Relaxed structures: Pm-3m LaMg(111) on P63/mmc MoS2(0001)

1 cell of LaMg(111) on 3 of MoS2(0001), with [1-10] along [1-100]; the film is strained by −1.9% and −1.9% in the plane and +1.0% along its normal. The learned potential PET-MAD placed the film on the substrate, for up to three pairs of terminations. DFT then relaxed up to 6 Å on each side of the interface, with the rest of the substrate held and the rest of the film rigid, and the same atoms of each slab alone.

The interface (6 La, 6 Mg, 12 Mo and 24 S atoms), relaxed in r2SCAN+rVV10:
48
Lattice="0 5.4989 0 -4.7622 -2.7494 0 0 0 50.4" pbc="T T F"
S -3.176 -1.832 7.39
S -1.589 0.918 7.39
S -0.001 3.667 7.39
Mo -1.59 -0.916 8.945
Mo -3.177 1.833 8.945
Mo -0.002 1.833 8.945
S -3.177 -1.831 10.501
S -1.589 0.918 10.501
S -0.002 3.668 10.501
S -1.587 -0.916 13.551
S -3.175 1.833 13.551
S 0 1.833 13.551
Mo -3.175 -1.833 15.106
Mo -1.587 0.916 15.106
Mo 0 3.666 15.106
S -1.587 -0.916 16.662
S -3.175 1.833 16.662
S 0 1.833 16.662
S -3.175 -1.833 19.752
S -1.587 0.916 19.752
S 0 3.666 19.752
Mo -1.587 -0.916 21.308
Mo -3.175 1.833 21.308
Mo 0 1.833 21.308
S -3.175 -1.833 22.863
S -1.587 0.916 22.863
S 0 3.666 22.863
S -4.761 -0.914 25.877
S -1.587 -0.916 25.881
S -3.172 1.835 25.88
Mo -3.179 -1.831 27.43
Mo -4.759 0.917 27.434
Mo -1.583 0.92 27.437
S -1.577 -0.901 29.042
S -3.163 1.818 29.045
S -0.019 1.839 29.048
Mg -3.168 -1.82 30.878
La -4.759 0.928 31.447
Mg -1.592 0.919 32.755
La -3.178 -1.825 34.081
Mg -0.002 3.683 35.028
La -1.6 0.923 36.282
Mg -3.187 -1.827 37.437
La -0.014 3.674 38.52
Mg -1.602 0.924 39.779
La -3.191 -1.826 40.925
Mg -0.015 3.668 41.89
La -1.603 0.916 43.075

The strained slab of Pm-3m LaMg(111) alone (6 La and 6 Mg atoms), relaxed in r2SCAN+rVV10:
12
Lattice="0 5.4989 0 -4.7622 -2.7494 0 0 0 25.6" pbc="T T F"
Mg -3.175 -1.817 6.632
La -0.002 3.68 7.631
Mg -1.588 0.934 8.51
La -3.175 -1.812 9.881
Mg -0.001 3.689 10.973
La -1.589 0.941 12.116
Mg -3.177 -1.808 13.271
La -0.003 3.692 14.354
Mg -1.592 0.942 15.613
La -3.181 -1.808 16.759
Mg -0.004 3.686 17.724
La -1.593 0.934 18.91

The interface (6 La, 6 Mg, 12 Mo and 24 S atoms), relaxed in r2SCAN+rVV10:
48
Lattice="0 5.4989 0 -4.7622 -2.7494 0 0 0 50.4" pbc="T T F"
S -3.176 -1.832 7.023
S -1.589 0.918 7.023
S -0.001 3.667 7.023
Mo -1.59 -0.916 8.579
Mo -3.177 1.833 8.579
Mo -0.002 1.833 8.579
S -3.177 -1.831 10.134
S -1.589 0.918 10.134
S -0.002 3.668 10.134
S -1.587 -0.916 13.184
S -3.175 1.833 13.184
S 0 1.833 13.184
Mo -3.175 -1.833 14.74
Mo -1.587 0.916 14.74
Mo 0 3.666 14.74
S -1.587 -0.916 16.296
S -3.175 1.833 16.296
S 0 1.833 16.296
S -3.175 -1.833 19.385
S -1.587 0.916 19.385
S 0 3.666 19.385
Mo -1.587 -0.916 20.941
Mo -3.175 1.833 20.941
Mo 0 1.833 20.941
S -3.175 -1.833 22.497
S -1.587 0.916 22.497
S 0 3.666 22.497
S -4.761 -0.9 25.525
S -3.183 1.831 25.525
S -1.578 4.582 25.529
Mo -3.177 -1.833 27.073
Mo -4.758 0.92 27.092
Mo -1.585 0.925 27.078
S -4.758 -0.957 28.677
S -1.626 -0.891 28.674
S -3.133 1.86 28.676
La -4.761 0.929 30.886
Mg -1.586 0.931 32.354
La -3.174 -1.822 33.478
Mg 0 3.678 34.478
La -1.595 0.921 35.732
Mg -3.183 -1.828 36.842
La -0.009 3.671 37.998
Mg -1.596 0.92 39.094
La -3.187 -1.829 40.248
Mg -0.013 3.665 41.598
La -1.602 0.914 42.488
Mg -3.191 -1.837 43.418

The strained slab of Pm-3m LaMg(111) alone (6 La and 6 Mg atoms), relaxed in r2SCAN+rVV10:
12
Lattice="0 5.4989 0 -4.7622 -2.7494 0 0 0 25.6" pbc="T T F"
La -0.002 3.68 6.684
Mg -1.592 0.928 7.796
La -3.179 -1.815 8.904
Mg -0.005 3.688 10.046
La -1.598 0.933 11.177
Mg -3.182 -1.807 12.338
La -0.008 3.691 13.493
Mg -1.595 0.94 14.589
La -3.186 -1.808 15.744
Mg -0.012 3.686 17.094
La -1.601 0.934 17.984
Mg -3.19 -1.816 18.914
